Relaxed surfaces of Mn3ZnN (Pm-3m)

Miller indices refer to the conventional cell with roughly a = 3.9 Å. A slab's termination, or an adsorbate's site, needn't be the most stable one. Unless it was free, the lattice is the bulk crystal's, which may come from another functional.

A (100) slab with H added as an adsorbate (1 H, 72 Mn, 24 N and 24 Zn atoms, net moment 0.1 μB), relaxed in RPBE with the first 56 atoms held:
121
Lattice="11.0251 0 0 0 11.0806 0 0 0 24.123" pbc="T T F"
Mn 0 2.827 5.801
Mn 5.513 2.827 5.801
Mn 2.756 5.487 5.814
Mn 8.269 5.487 5.814
Mn 0 8.367 5.801
Mn 5.513 8.367 5.801
Mn 2.756 11.027 5.814
Mn 8.269 11.027 5.814
Zn 2.756 2.706 5.881
Zn 8.269 2.706 5.881
Zn 2.756 8.247 5.881
Zn 8.269 8.247 5.881
Zn 0 0.044 5.989
Zn 5.513 0.044 5.989
Zn 0 5.584 5.989
Zn 5.513 5.584 5.989
Mn 1.421 4.09 7.795
Mn 4.092 4.09 7.795
Mn 6.933 4.09 7.795
Mn 9.604 4.09 7.795
Mn 1.421 9.63 7.795
Mn 4.092 9.63 7.795
Mn 6.933 9.63 7.795
Mn 9.604 9.63 7.795
Mn 1.415 1.38 7.862
Mn 4.098 1.38 7.862
Mn 6.927 1.38 7.862
Mn 9.61 1.38 7.862
N 0 2.75 7.889
N 5.513 2.75 7.889
N 2.756 5.498 7.893
N 8.269 5.498 7.893
Mn 1.415 6.92 7.862
Mn 4.098 6.92 7.862
Mn 6.927 6.92 7.862
Mn 9.61 6.92 7.862
N 0 8.291 7.889
N 5.513 8.291 7.889
N 2.756 11.039 7.893
N 8.269 11.039 7.893
Mn 2.756 0.002 9.823
Mn 8.269 0.002 9.823
Mn 0 2.657 9.839
Mn 5.513 2.657 9.839
Zn 0 5.437 9.798
Zn 5.513 5.437 9.798
Mn 2.756 5.542 9.823
Mn 8.269 5.542 9.823
Mn 0 8.198 9.839
Mn 5.513 8.198 9.839
Zn 0 10.978 9.798
Zn 5.513 10.978 9.798
Zn 2.756 2.762 9.864
Zn 8.269 2.762 9.864
Zn 2.756 8.303 9.864
Zn 8.269 8.303 9.864
Mn 1.342 1.273 11.752
Mn 4.17 1.273 11.752
Mn 6.858 1.278 11.759
Mn 9.68 1.278 11.759
N 0.001 2.685 11.797
N 5.512 2.685 11.796
Mn 1.345 4.097 11.834
Mn 4.168 4.097 11.834
Mn 6.86 4.091 11.845
Mn 9.678 4.091 11.845
N 2.756 5.456 11.814
N 8.269 5.453 11.814
Mn 1.344 6.817 11.764
Mn 4.169 6.817 11.764
Mn 6.857 6.814 11.756
Mn 9.681 6.814 11.756
N 5.515 8.226 11.801
N 11.022 8.226 11.801
Mn 1.349 9.631 11.845
Mn 4.164 9.631 11.845
Mn 6.856 9.638 11.842
Mn 9.681 9.638 11.843
N 2.756 10.993 11.807
N 8.269 10.996 11.816
Zn 2.756 2.605 13.675
Zn 8.269 2.597 13.748
Zn 2.756 8.139 13.741
Zn 8.269 8.14 13.741
Mn 0.024 2.692 13.767
Mn 5.488 2.692 13.767
Mn 2.756 5.347 13.808
Zn 0.002 5.44 13.816
Zn 5.511 5.44 13.816
Mn 8.269 5.373 13.807
Mn 5.519 8.235 13.768
Mn 11.018 8.235 13.768
Mn 2.756 10.94 13.805
Mn 8.269 10.914 13.808
Zn 0.005 10.989 13.819
Zn 5.508 10.989 13.819
Mn 1.436 3.931 15.724
Mn 4.076 3.931 15.724
Mn 6.899 3.958 15.673
Mn 9.639 3.958 15.673
Mn 1.388 6.753 15.734
Mn 4.125 6.753 15.734
Mn 1.398 9.495 15.658
Mn 4.114 9.495 15.658
Mn 6.912 9.494 15.679
Mn 9.626 9.494 15.679
Mn 1.43 1.233 15.796
Mn 4.083 1.233 15.796
Mn 6.895 1.211 15.758
Mn 9.642 1.211 15.758
N 0.009 2.605 15.792
N 5.504 2.605 15.792
Mn 6.906 6.757 15.756
Mn 9.631 6.757 15.756
N 5.515 8.152 15.813
N 11.022 8.152 15.813
N 8.269 5.344 15.889
N 2.756 5.369 15.876
N 2.756 10.87 15.872
N 8.269 10.888 15.893
H 2.756 2.588 16.351

A (100) slab with N added as an adsorbate (72 Mn, 25 N and 24 Zn atoms), relaxed in RPBE with the first 56 atoms held:
121
Lattice="11.0251 0 0 0 11.0806 0 0 0 24.123" pbc="T T F"
Mn 0 2.827 5.801
Mn 5.513 2.827 5.801
Mn 2.756 5.487 5.814
Mn 8.269 5.487 5.814
Mn 0 8.367 5.801
Mn 5.513 8.367 5.801
Mn 2.756 11.027 5.814
Mn 8.269 11.027 5.814
Zn 2.756 2.706 5.881
Zn 8.269 2.706 5.881
Zn 2.756 8.247 5.881
Zn 8.269 8.247 5.881
Zn 0 0.044 5.989
Zn 5.513 0.044 5.989
Zn 0 5.584 5.989
Zn 5.513 5.584 5.989
Mn 1.421 4.09 7.795
Mn 4.092 4.09 7.795
Mn 6.933 4.09 7.795
Mn 9.604 4.09 7.795
Mn 1.421 9.63 7.795
Mn 4.092 9.63 7.795
Mn 6.933 9.63 7.795
Mn 9.604 9.63 7.795
Mn 1.415 1.38 7.862
Mn 4.098 1.38 7.862
Mn 6.927 1.38 7.862
Mn 9.61 1.38 7.862
N 0 2.75 7.889
N 5.513 2.75 7.889
N 2.756 5.498 7.893
N 8.269 5.498 7.893
Mn 1.415 6.92 7.862
Mn 4.098 6.92 7.862
Mn 6.927 6.92 7.862
Mn 9.61 6.92 7.862
N 0 8.291 7.889
N 5.513 8.291 7.889
N 2.756 11.039 7.893
N 8.269 11.039 7.893
Mn 2.756 0.002 9.823
Mn 8.269 0.002 9.823
Mn 0 2.657 9.839
Mn 5.513 2.657 9.839
Zn 0 5.437 9.798
Zn 5.513 5.437 9.798
Mn 2.756 5.542 9.823
Mn 8.269 5.542 9.823
Mn 0 8.198 9.839
Mn 5.513 8.198 9.839
Zn 0 10.978 9.798
Zn 5.513 10.978 9.798
Zn 2.756 2.762 9.864
Zn 8.269 2.762 9.864
Zn 2.756 8.303 9.864
Zn 8.269 8.303 9.864
Mn 1.347 1.275 11.767
Mn 4.166 1.275 11.767
Mn 6.858 1.277 11.752
Mn 9.68 1.277 11.752
N -0.001 2.683 11.8
N 5.513 2.683 11.8
Mn 1.35 4.089 11.843
Mn 4.162 4.089 11.843
Mn 6.856 4.094 11.839
Mn 9.682 4.094 11.839
N 2.756 5.453 11.816
N 8.269 5.451 11.812
Mn 1.344 6.813 11.751
Mn 4.168 6.813 11.751
Mn 6.856 6.815 11.762
Mn 9.682 6.815 11.762
N 0.002 8.224 11.797
N 5.51 8.224 11.797
Mn 1.345 9.638 11.833
Mn 4.168 9.638 11.833
Mn 6.858 9.633 11.844
Mn 9.679 9.633 11.844
N 2.756 10.995 11.821
N 8.269 10.992 11.805
Zn 8.269 2.601 13.738
Zn 2.756 8.148 13.652
Zn 8.269 8.136 13.731
Zn 2.756 2.594 13.751
Mn 5.514 2.684 13.768
Mn 11.023 2.684 13.768
Zn 0.015 5.448 13.827
Mn 2.756 5.402 13.809
Zn 5.497 5.448 13.827
Mn 8.269 5.357 13.798
Mn 0.024 8.235 13.767
Mn 5.488 8.235 13.767
Mn 2.756 10.858 13.823
Mn 8.269 10.94 13.792
Zn 0.009 10.977 13.825
Zn 5.504 10.977 13.825
Mn 6.914 9.518 15.635
Mn 9.624 9.518 15.635
Mn 6.906 3.947 15.678
Mn 9.631 3.947 15.678
Mn 1.395 3.967 15.667
Mn 4.118 3.967 15.667
Mn 6.914 6.739 15.724
Mn 9.624 6.739 15.724
Mn 1.385 1.201 15.756
Mn 4.128 1.201 15.756
Mn 6.905 1.229 15.76
Mn 9.632 1.229 15.76
N 0.01 2.609 15.811
N 5.503 2.609 15.811
N 5.568 8.152 15.775
N 10.97 8.152 15.775
Mn 1.452 9.407 15.818
Mn 4.061 9.407 15.818
N 2.756 5.334 15.852
N 8.269 5.331 15.882
Mn 1.438 6.825 15.883
Mn 4.075 6.825 15.883
N 2.756 10.917 15.869
N 8.269 10.903 15.871
N 2.756 8.141 16.418

A (111) slab (48 Mn, 16 N and 16 Zn atoms, net moment 4.2 μB), relaxed in r2SCAN:
80
Lattice="5.6056 0 0 0 9.7092 0 0 0 32.2894" pbc="T T F"
N 0 9.707 7.318
Mn 1.457 4.082 8.238
Mn 4.148 4.082 8.238
Zn 0 6.446 8.234
Mn 2.803 6.417 8.217
Mn 0 1.561 8.27
Zn 2.803 1.658 8.268
Mn 1.349 8.927 8.276
Mn 4.257 8.927 8.276
N 0 3.231 9.387
N 2.803 8.102 9.376
Mn 2.803 0.022 10.513
Mn 1.426 2.421 10.501
Mn 4.18 2.421 10.501
Mn 0 4.884 10.479
Mn 1.391 7.264 10.491
Mn 4.214 7.264 10.491
Zn 0 0.005 10.578
Zn 2.803 4.857 10.555
N 2.803 1.625 11.647
N 0 6.468 11.626
Zn 0 3.238 12.737
Zn 2.803 8.091 12.733
Mn 1.428 0.829 12.791
Mn 4.178 0.829 12.791
Mn 2.803 3.212 12.793
Mn 1.375 5.675 12.781
Mn 4.23 5.675 12.781
Mn 0 8.059 12.777
N 0 -0.001 13.888
N 2.803 4.857 13.895
Mn 0 1.644 15.009
Mn 1.377 4.033 15.008
Mn 4.229 4.033 15.008
Mn 2.803 6.502 15.002
Mn 1.424 8.885 15.002
Mn 4.182 8.885 15.002
Zn 2.803 1.62 15.06
Zn 0 6.473 15.054
N 0 3.235 16.147
N 2.803 8.092 16.142
Zn 2.803 4.854 17.235
Zn 0 9.708 17.229
Mn 1.379 2.443 17.287
Mn 4.227 2.443 17.287
Mn 0 4.825 17.287
Mn 1.426 7.294 17.282
Mn 4.179 7.294 17.282
Mn 2.803 9.684 17.281
N 2.803 1.619 18.402
N 0 6.47 18.395
Mn 1.375 0.789 19.498
Mn 4.23 0.789 19.498
Mn 2.803 3.269 19.513
Mn 1.427 5.652 19.508
Mn 4.178 5.652 19.508
Mn 0 8.115 19.497
Zn 0 3.236 19.556
Zn 2.803 8.089 19.553
N 0 9.702 20.643
N 2.803 4.859 20.663
Zn 2.803 1.613 21.712
Zn 0 6.47 21.734
Mn 0 1.596 21.776
Mn 1.412 4.063 21.798
Mn 4.194 4.063 21.798
Mn 2.803 6.444 21.811
Mn 1.377 8.906 21.788
Mn 4.229 8.906 21.788
N 0 3.226 22.913
N 2.803 8.096 22.903
Mn 2.803 0.058 24.02
Mn 1.454 2.401 24.013
Mn 4.151 2.401 24.013
Zn 0 9.669 24.022
Mn 0 4.91 24.072
Zn 2.803 4.881 24.055
Mn 1.346 7.246 24.051
Mn 4.26 7.246 24.051
N 2.803 1.621 24.972
